Relaxed structures: I4/mmm Sr3Ti2O7(001) on Pnnm RuP2(101)

5 cells of Sr3Ti2O7(001) on 2 of RuP2(101), with [120] along [11-1]; the film is strained by −4.4% and −4.8% in the plane and +3.5% along its normal. The learned potential PET-MAD placed the film on the substrate, for up to three pairs of terminations. DFT then relaxed up to 6 Å on each side of the interface, with the rest of the substrate held and the rest of the film rigid, and the same atoms of each slab alone.

The interface (70 O, 72 P, 36 Ru, 30 Sr and 20 Ti atoms), relaxed in r2SCAN+rVV10:
228
Lattice="5.8654 5.8914 0 -5.8654 5.8914 0 0 0 56" pbc="T T F"
P -1.045 3.719 6.962
P -3.979 5.123 6.956
P 1.887 5.123 6.956
P -1.045 9.611 6.962
Ru 2.664 3.01 7.366
Ru -0.266 5.83 7.365
Ru 5.599 5.83 7.365
Ru 2.664 8.901 7.366
P 0.466 2.193 7.473
P -2.465 6.647 7.472
P 3.4 6.647 7.472
P 0.467 8.085 7.473
P -2.476 3.682 9.366
P 3.39 3.682 9.366
P 0.46 5.158 9.366
P 0.459 11.049 9.366
Ru 1.174 2.941 9.791
Ru -1.756 5.899 9.791
Ru 4.109 5.899 9.791
Ru 1.174 8.832 9.791
P -1.023 2.196 10.166
P -3.952 6.642 10.164
P 1.914 6.642 10.164
P -1.023 8.088 10.166
P 1.951 3.69 11.862
P -0.981 5.147 11.862
P 4.884 5.147 11.862
P 1.951 9.581 11.862
Ru -0.261 2.946 12.27
Ru -3.193 5.891 12.27
Ru 2.672 5.891 12.27
Ru -0.261 8.837 12.27
P 0.46 0.744 12.678
P 0.46 6.636 12.678
P -2.473 8.093 12.678
P 3.392 8.093 12.678
P 0.528 3.69 14.377
P -2.404 5.147 14.377
P 3.461 5.147 14.377
P 0.528 9.581 14.377
Ru -1.684 2.946 14.784
Ru -4.616 5.891 14.784
Ru 1.249 5.891 14.784
Ru -1.684 8.837 14.784
P 1.97 2.202 15.192
P -0.963 6.636 15.192
P 4.902 6.636 15.192
P 1.969 8.093 15.192
P -0.894 3.69 16.891
P -3.827 5.147 16.891
P 2.038 5.147 16.891
P -0.894 9.581 16.891
Ru 2.759 2.946 17.299
Ru -0.174 5.891 17.299
Ru 5.692 5.891 17.299
Ru 2.759 8.837 17.299
P 0.547 2.201 17.706
P -2.386 6.636 17.706
P 3.479 6.636 17.706
P 0.547 8.093 17.706
P -2.317 3.69 19.405
P 3.548 3.69 19.405
P 0.615 5.147 19.405
P 0.615 11.039 19.405
Ru 1.336 2.946 19.813
Ru -1.597 5.891 19.813
Ru 4.269 5.891 19.813
Ru 1.336 8.837 19.813
P -0.876 2.202 20.221
P -3.809 6.636 20.221
P 2.056 6.636 20.221
P -0.876 8.093 20.221
P 2.125 3.69 21.919
P -0.807 5.147 21.919
P 5.058 5.147 21.919
P 2.125 9.581 21.919
Ru -0.087 2.946 22.327
Ru -3.02 5.891 22.327
Ru 2.846 5.891 22.327
Ru -0.087 8.837 22.327
P 0.634 0.744 22.735
P 0.634 6.636 22.735
P -2.299 8.093 22.735
P 3.566 8.093 22.735
P 0.701 3.685 24.419
P 3.634 5.135 24.411
P 0.694 9.582 24.432
P -2.24 5.138 24.451
Ru -1.498 2.958 24.842
Ru -4.423 5.871 24.838
Ru 1.439 5.874 24.822
Ru -1.501 8.835 24.817
P 2.143 2.179 25.233
P 5.082 6.639 25.206
P 2.143 8.096 25.236
P -0.8 6.63 25.252
P 2.07 5.102 27.013
P -0.862 3.703 27.093
P -3.801 5.15 27.116
P -0.898 9.597 27.077
Ru 5.706 5.94 27.249
Ru 2.762 2.884 27.262
Ru -0.115 5.952 27.285
Ru 2.786 8.779 27.299
P 0.619 8.079 27.542
P 0.642 2.165 27.649
P 3.568 6.613 27.596
P -2.304 6.65 27.993
O -2.412 6.501 29.62
Sr 2.333 3.103 30.523
Sr -1.201 4.224 30.464
Sr -4.733 5.419 30.464
O 1.182 5.382 30.524
O 2.326 8.925 30.533
O -0.097 1.95 30.555
Sr 3.499 6.602 30.603
Sr 0.005 7.786 30.575
O -1.153 10.173 30.563
O -2.959 4.89 32.327
O -0.677 6.004 32.294
O -4.062 7.184 32.259
Ti 0.001 1.89 32.43
Ti 1.134 5.425 32.428
O -1.783 8.317 32.352
Ti 2.341 8.979 32.433
Ti -1.186 10.135 32.436
O 1.713 7.201 32.549
O -1.772 2.483 32.602
O 0.583 3.654 32.614
O 2.909 4.84 32.566
O 5.289 6.009 32.58
O 0.57 9.536 32.606
Ti -2.373 6.602 32.745
O -2.374 6.601 34.543
Sr 3.503 6.607 34.517
O 0.048 1.866 34.578
Sr 2.297 3.164 34.569
Sr -1.152 4.156 34.567
Sr -4.797 5.385 34.571
O 1.099 5.458 34.568
Sr 0.068 7.824 34.568
O 2.35 9.009 34.576
O -1.214 10.094 34.582
Ti -0.016 1.892 36.599
O -1.776 2.479 36.579
O 0.571 3.66 36.579
O -2.949 4.838 36.579
O 2.916 4.836 36.579
Ti 1.157 5.427 36.599
O -0.603 6.014 36.579
O 5.263 6.016 36.579
Ti -2.362 6.606 36.599
O -4.122 7.193 36.579
O 1.744 7.194 36.579
O -1.776 8.373 36.579
Ti 2.33 8.962 36.599
O 0.57 9.549 36.579
Ti -1.189 10.14 36.599
Sr 2.329 3.071 38.485
Sr -1.19 4.249 38.485
Sr -4.709 5.428 38.485
Sr 3.502 6.606 38.485
Sr -0.017 7.784 38.485
O -0.016 1.892 38.628
O 1.157 5.427 38.628
O -2.363 6.605 38.628
O 2.33 8.962 38.628
O -1.19 10.14 38.628
O 2.33 3.069 41.005
O -1.189 4.248 41.005
O -4.708 5.426 41.005
O 3.504 6.604 41.005
O -0.016 7.783 41.005
Sr -0.016 1.893 41.146
Sr 1.157 5.428 41.146
Sr -2.363 6.606 41.146
Sr 2.33 8.963 41.146
Sr -1.19 10.141 41.146
Ti 2.33 3.07 43.031
Ti -1.189 4.249 43.031
Ti -4.708 5.427 43.031
Ti 3.504 6.605 43.031
Ti -0.016 7.783 43.031
O -1.776 2.481 43.051
O 0.571 3.658 43.055
O -2.948 4.836 43.055
O 2.917 4.838 43.051
O -0.603 6.016 43.051
O 5.263 6.014 43.055
O -4.122 7.194 43.051
O 1.744 7.193 43.055
O -1.775 8.371 43.055
O 0.57 9.551 43.051
Sr -0.015 1.893 45.047
Sr 1.158 5.428 45.047
Sr -2.361 6.607 45.047
Sr 2.331 8.963 45.047
Sr -1.188 10.141 45.047
O 2.33 3.069 45.055
O -1.189 4.247 45.055
O -4.708 5.426 45.055
O 3.503 6.604 45.055
O -0.016 7.782 45.055
O -1.774 2.479 47.076
Ti 2.329 3.071 47.108
O 0.57 3.655 47.076
Ti -1.19 4.249 47.108
O -2.95 4.833 47.076
O 2.918 4.835 47.076
Ti -4.709 5.427 47.108
O -0.601 6.014 47.076
O 5.262 6.011 47.076
Ti 3.502 6.606 47.108
O -4.12 7.192 47.076
O 1.743 7.19 47.076
Ti -0.017 7.784 47.108
O -1.776 8.368 47.076
O 0.572 9.549 47.076
Sr -0.016 1.895 48.948
Sr 1.157 5.43 48.948
Sr -2.362 6.609 48.948
Sr 2.33 8.965 48.948
Sr -1.189 10.143 48.948
O 2.33 3.068 49.088
O -1.189 4.246 49.088
O -4.708 5.425 49.088
O 3.504 6.603 49.088
O -0.016 7.781 49.088

The strained slab of I4/mmm Sr3Ti2O7(001) alone (70 O, 30 Sr and 20 Ti atoms), relaxed in r2SCAN+rVV10:
120
Lattice="5.8654 5.8914 0 -5.8654 5.8914 0 0 0 32" pbc="T T F"
O 0.003 1.889 6.727
O 1.176 5.424 6.729
O -2.343 6.602 6.728
O 2.351 8.957 6.728
O -1.171 10.137 6.728
Sr 2.345 3.071 6.867
Sr -1.172 4.248 6.867
Sr -4.692 5.43 6.867
Sr 3.521 6.606 6.867
Sr -0.001 7.783 6.867
Ti 0 1.891 8.711
O -1.757 2.477 8.742
O 0.591 3.656 8.739
O -2.927 4.833 8.74
O 2.936 4.833 8.741
Ti 1.174 5.425 8.71
O -0.583 6.013 8.742
O 5.285 6.012 8.739
Ti -2.346 6.604 8.71
O -4.103 7.19 8.74
O 1.766 7.19 8.741
O -1.754 8.369 8.739
Ti 2.346 8.96 8.707
O 0.589 9.546 8.738
Ti -1.173 10.138 8.707
O 0.002 1.889 10.76
Sr 2.349 3.07 10.77
Sr -1.174 4.247 10.769
Sr -4.691 5.425 10.769
O 1.176 5.424 10.761
O -2.344 6.602 10.761
Sr 3.519 6.604 10.768
Sr 0.001 7.782 10.77
O 2.348 8.959 10.761
O -1.17 10.137 10.76
Ti 0.002 1.89 12.784
O -1.758 2.477 12.764
O 0.589 3.657 12.764
O -2.93 4.835 12.764
O 2.935 4.833 12.764
Ti 1.175 5.425 12.784
O -0.585 6.012 12.764
O 5.281 6.014 12.764
Ti -2.344 6.603 12.784
O -4.104 7.19 12.764
O 1.762 7.192 12.764
O -1.757 8.37 12.764
Ti 2.348 8.96 12.784
O 0.588 9.547 12.764
Ti -1.171 10.138 12.784
Sr 2.347 3.069 14.669
Sr -1.172 4.247 14.669
Sr -4.691 5.425 14.669
Sr 3.521 6.604 14.669
Sr 0.001 7.782 14.669
O 0.002 1.89 14.812
O 1.175 5.425 14.812
O -2.344 6.603 14.812
O 2.348 8.959 14.812
O -1.171 10.138 14.812
O 2.349 3.067 17.189
O -1.171 4.245 17.189
O -4.69 5.424 17.189
O 3.522 6.602 17.189
O 0.003 7.78 17.189
Sr 0.002 1.89 17.33
Sr 1.175 5.425 17.33
Sr -2.345 6.604 17.33
Sr 2.348 8.96 17.33
Sr -1.171 10.138 17.33
O -1.758 2.479 19.235
Ti 2.349 3.068 19.216
O 0.589 3.655 19.239
Ti -1.171 4.246 19.216
O -2.93 4.834 19.239
O 2.935 4.835 19.235
Ti -4.69 5.424 19.216
O -0.584 6.014 19.235
O 5.281 6.012 19.239
Ti 3.522 6.603 19.216
O -4.104 7.192 19.235
O 1.762 7.19 19.239
Ti 0.003 7.781 19.216
O -1.757 8.369 19.239
O 0.588 9.548 19.235
Sr 0.003 1.891 21.231
O 2.349 3.067 21.24
O -1.171 4.245 21.24
O -4.69 5.423 21.24
Sr 1.176 5.426 21.231
Sr -2.343 6.604 21.231
O 3.522 6.602 21.24
O 0.002 7.78 21.24
Sr 2.349 8.961 21.231
Sr -1.17 10.139 21.231
O -1.756 2.476 23.261
Ti 2.348 3.068 23.292
O 0.588 3.652 23.26
Ti -1.172 4.247 23.292
O -2.931 4.831 23.26
O 2.936 4.833 23.261
Ti -4.691 5.425 23.292
O -0.583 6.011 23.261
O 5.28 6.009 23.26
Ti 3.521 6.603 23.292
O -4.102 7.19 23.261
O 1.761 7.187 23.26
Ti 0.001 7.782 23.292
O -1.758 8.366 23.26
O 0.59 9.546 23.261
Sr 0.002 1.893 25.133
Sr 1.175 5.428 25.133
Sr -2.344 6.606 25.133
Sr 2.348 8.963 25.133
Sr -1.171 10.141 25.133
O 2.349 3.066 25.273
O -1.171 4.244 25.273
O -4.69 5.422 25.273
O 3.522 6.601 25.273
O 0.002 7.779 25.273
